Relaxed structures from a DFT study of the aqueous cleavage of the Sn-O bond of Sn(OH)3-OSn(OH)3 (a cluster model of SnO2) by OH⁻; 2 further explicit waters, hydrolysis

They can include metastable forms and fragments. Learned potentials proposed many of the starting structures.

The reactants' complex (11 H, 10 O and 2 Sn atoms, charge -1, singlet), relaxed in B3LYP-D4 in a continuum of water:
23
pbc="F F F"
O -3.674 0.524 -1.698
Sn -1.987 0.604 -0.551
O -0.823 1.302 -2.008
O -2.936 1.677 0.854
O -0.325 0.739 0.8
Sn 1.704 0.009 0.738
O 1.692 0.823 -1.145
O 2.402 1.676 1.683
O 1.393 -0.843 2.564
O 3.473 -0.936 0.324
O 0.716 -1.872 -0.104
O -1.838 -1.399 -0.229
H -3.457 0.246 -2.602
H 0.129 1.163 -1.754
H -3.856 1.834 0.585
H 2.266 0.32 -1.743
H 2.634 2.357 1.033
H 1.023 -1.733 2.462
H -0.623 0.8 1.722
H -0.288 -1.783 -0.2
H 1.056 -2.114 -0.98
H 3.734 -1.49 1.076
H -2.416 -1.904 -0.824

The products' complex (11 H, 10 O and 2 Sn atoms, charge -1, singlet), relaxed in B3LYP-D4 in a continuum of water:
23
pbc="F F F"
O -1.332 -1.409 -0.959
Sn 0.805 -1.995 -0.85
O 0.22 -3.749 -1.613
O 0.806 -1.707 1.118
O 0.992 -0.359 -2.015
Sn -0.563 1.95 0.877
O -1.831 3.517 0.761
O -0.898 0.285 1.994
O 1.052 1.873 -0.31
O 0.433 2.934 2.382
O -1.811 0.995 -0.501
O 2.727 -2.64 -0.986
H -1.534 -0.39 -0.773
H -0.731 -3.748 -1.807
H 0.146 -1.024 1.4
H -1.535 4.226 1.353
H -0.597 0.434 2.905
H 0.978 1.128 -0.952
H 1.879 -0.341 -2.41
H -1.886 1.494 -1.329
H -1.904 -1.918 -0.36
H 1.257 2.474 2.606
H 3.327 -2.029 -0.53
